Relaxed structures from a DFT study of a regular O atom near the interface of amorphous Al2O3 on amorphous InGaZnO4

They can include metastable forms and reference structures, such as a clean host or a free molecule. Learned potentials proposed many of the starting structures, and made any amorphous part.

A reaction's end (Al52Ga20HIn20O158Zn20, charge +1), relaxed in HSE06:
271
Lattice="11 0 0 0 11 0 0 0 25.6374" pbc="T T T"
Ga 8.279 3.74 0.258
O 7.534 9.447 0.294
O 0.237 9.897 0.254
Zn 6.824 0.223 0.548
In 2.551 3.89 0.485
Zn 3.6 0.461 0.693
O 5.623 7.237 0.761
In 3.461 7.45 0.841
Ga 5.651 5.204 1.049
O 8.988 5.313 0.993
O 1.353 7.672 1.028
O 5.775 3.164 1.121
In 10.933 6.096 1.092
In 9.377 9.053 1.124
O 3.792 5.412 1.257
O 3.055 2.161 1.614
O 9.029 2.678 1.578
Zn 10.942 2.861 1.611
O 3.39 9.579 1.602
O 0.39 0.95 1.716
Zn 1.491 9.583 1.796
O 5.551 0.32 2.082
O 0.899 4.442 2.172
H 5.329 7.407 2.404
Ga 5.805 2.069 2.54
O 9.728 7.456 2.537
O 6.45 5.413 2.735
O 8.893 10.449 2.676
Zn 8.414 5.722 2.839
Ga 10.472 0.263 3.127
O 4.816 7.672 3.211
Ga 2.928 1.992 3.417
In 4.464 9.957 3.398
Zn 8.827 2.841 3.493
O 0.514 9.675 3.493
O 1.278 6.721 3.646
O 7.151 1.934 3.79
O 4.663 2.659 3.889
Ga 1.432 4.849 3.921
Ga 10.879 7.894 3.929
Zn 5.163 4.723 4.005
O 2.987 0.296 4.065
O 9.24 4.552 4.224
Zn 3.101 7.048 4.26
O 10.072 1.484 4.425
O 1.729 2.967 4.352
In 7.778 0.026 4.492
O 3.319 5.14 4.515
O 6.192 9.685 4.511
In 6.229 7.68 4.823
Zn 1.768 10.062 4.987
O 3.23 8.77 5.05
O 8.045 6.98 5.199
Ga 5.779 2.381 5.513
Zn 0.132 2.781 5.603
O 6.252 4.189 5.557
O 10.803 8.028 5.724
O 0.886 4.826 5.795
O 9.023 10.151 5.9
In 8.32 5.007 5.985
O 6.844 1.047 6.169
In 2.818 3.918 6.27
O 5.075 6.8 6.257
O 4.181 2.225 6.543
Zn 0.398 6.435 6.691
O 1.072 10.634 6.735
In 8.916 8.228 6.786
In 3.881 8.263 7.022
Zn 2.8 0.849 7.086
O 1.505 2.465 7.146
O 9.773 2.534 7.12
In 10.025 0.433 7.157
O 9.55 6.214 7.412
O 4.261 10.33 7.35
Zn 5.665 5.306 7.457
O 1.874 7.577 7.609
O 7.489 4.453 7.818
O 7.078 8.766 7.778
In 6.46 10.813 7.78
O 3.971 4.424 7.93
Ga 0.958 9.174 7.88
O 8.427 0.374 8.544
In 8.058 2.554 8.536
Ga 4.384 2.686 8.53
O 10.241 8.906 8.49
O 6.052 1.901 8.689
In 0.271 3.051 8.758
Zn 8.637 5.516 9.039
O 3.336 1.127 9.09
O 4.24 8.295 9.118
Ga 3.934 10.191 9.249
O 10.935 0.976 9.266
O 5.916 6.062 9.333
O 2.015 9.702 9.356
O 9.489 3.806 9.644
Zn 2.279 7.571 9.645
In 6.335 8.108 9.633
O 5.717 10.387 9.877
Zn 1.641 0.498 10.008
O 1.631 3.911 10.023
Ga 10.011 7.96 10.114
O 8.347 7.094 10.204
O 4.473 3.416 10.368
Ga 4.705 5.265 10.432
O 0.492 6.955 10.425
In 9.378 0.252 10.511
Zn 6.041 1.345 10.587
O 7.95 1.777 10.702
O 3.203 6.377 10.82
Ga 2.826 3.018 11.179
O 9.754 9.382 11.303
O 2.089 1.405 11.607
In 1.197 5.349 11.642
In 9.154 3.096 11.713
O 3.403 9.345 11.846
Zn 7.497 6.386 11.988
Ga 4.227 7.502 12.014
O 5.913 8.44 11.999
O 5.413 5.912 12.083
O 5.201 1.215 12.282
O 10.951 3.714 12.311
O 10.1 1.034 12.434
Zn 5.03 10.312 12.374
O 8.088 4.662 12.467
O 2.802 4.2 12.556
Ga 0.883 1.245 12.963
Ga 9.794 8.941 13.11
O 8.294 7.799 13.252
Ga 2.278 9.118 13.317
O 0.526 8.29 13.438
Zn 4.324 4.852 13.465
O 3.225 7.365 13.524
Ga 5.951 2.016 13.711
O 0.577 5.634 13.667
O 7.815 2.203 13.779
Ga 6.676 8.456 13.817
O 1.495 10.758 13.862
O 5.869 3.816 14.03
Al 0.034 4.021 14.109
Al 7.714 4.102 14.094
O 6.247 10.21 14.09
O 0.776 2.403 14.341
O 9.49 10.014 14.568
Al 0.617 7.006 14.674
In 9.279 1.111 14.821
O 9.391 3.856 14.868
O 7.417 5.614 15.066
O 3.064 9.25 15.106
O 5.697 7.625 15.241
O 4.09 5.704 15.343
Al 3.602 7.523 15.332
O 5.313 1.465 15.394
O 10.161 7.28 15.615
Al 1.89 10.458 15.616
Al 6.163 10.944 15.695
O 3.027 3.395 15.782
Al 5.782 5.724 15.848
O 1.941 6.787 15.768
O 0.645 4.261 16.012
Al 9.783 9.023 16.05
Al 1.349 2.518 16.067
Al 2.419 5.048 16.065
Al 8.601 6.525 16.065
O 7.806 0.33 16.237
O 2.192 1.006 16.294
O 8.137 8.29 16.34
Al 4.557 2.78 16.401
O 0.421 9.7 16.36
O 10.46 1.894 16.492
Al 9.753 3.594 16.68
O 5.695 4.13 16.785
O 5.491 9.767 16.801
Al 6.468 8.237 16.942
O 8.024 2.843 17.244
O 8.893 5.174 17.204
O 3.918 7.679 17.279
O 6.623 6.412 17.375
Al 7.233 4.361 17.627
O 2.678 10.188 17.698
Al 7.856 1.187 17.783
O 2.468 5.209 17.834
Al 4.133 9.329 17.825
O 4.237 1.96 17.914
O 1.487 2.598 18.037
Al 2.584 1.071 18.131
Al 0.94 9.61 18.072
Al 2.67 6.883 18.294
O 10.285 3.542 18.492
O 1.324 7.969 18.54
O 10.144 9.122 18.543
O 6.433 0.568 18.631
Al 10.84 1.813 18.642
Al 1.119 4.315 18.651
O 6.685 8.509 18.718
O 0.815 0.229 18.827
O 9.273 0.85 18.767
O 0.091 5.765 18.905
Al 9.421 5.076 19.207
Al 7.169 6.803 19.153
O 7.425 4.774 19.335
O 8.907 6.859 19.31
Al 10.654 7.463 19.26
Al 5.062 1.543 19.454
O 4.5 9.376 19.606
Al 9.438 10.327 19.64
Al 6.327 10.002 19.77
O 3.287 0.914 19.869
O 3.423 6.744 19.894
O 1.866 4.244 20.333
O 0.415 1.942 20.442
O 5.931 2.838 20.433
O 5.912 6.414 20.353
O 7.944 10.174 20.474
Al 0.921 0.224 20.718
Al 4.796 7.791 20.677
Al 6.107 4.651 20.786
O 2.008 9.776 20.833
O 5.522 0.386 20.858
O 9.719 4.733 20.936
Al 3.694 10.492 20.906
Al 2.907 5.506 21.033
O 0.043 7.508 20.988
O 10.383 10.412 21.079
O 6.13 8.814 21.447
Al 1.275 3.015 21.471
O 4.332 4.622 21.651
Al 1.598 8.191 21.746
Al 6.555 1.692 21.785
Al 10.996 5.811 21.796
O 3.57 8.228 21.948
O 1.766 6.307 22.114
Al 7.545 9.627 22.099
O 8.218 2.364 22.223
O 7.137 4.881 22.306
Al 8.826 4.219 22.382
O 0.958 0.482 22.536
O 2.653 2.456 22.508
O 0.404 4 22.613
O 3.808 10.914 22.711
Al 4.097 3.387 22.899
Al 10.543 10.261 22.856
O 6.955 0.117 22.964
O 8.989 9.079 22.971
O 5.569 2.427 23.087
O 9.725 5.962 23.076
O 0.681 8.874 23.239
Al 2.433 0.843 23.313
Al 4.117 7.951 23.566
Al 5.309 10.821 23.645
Al 6.53 5.771 23.718
O 4.982 6.48 23.721
Al 8.665 1.718 23.83
Al 9.21 7.478 23.761
O 9.951 0.521 24.169
O 9.291 3.53 24.173
O 7.522 7.17 24.229
O 5.328 9.137 24.24
Al 0.083 3.898 24.303
O 2.745 8.095 24.635
O 4.03 3.492 24.664
O 2.146 0.485 24.981
Al 5.664 2.618 24.973
Al 0.951 8.415 24.958
O 5.138 0.804 25.106
O 7.459 1.947 25.132
O 6.662 4.616 25.096
O 0.998 5.091 25.194
O 10.203 7.684 25.218
Al 6.493 8.219 25.229
O 0.56 2.54 25.314
Al 0.429 0.717 25.498
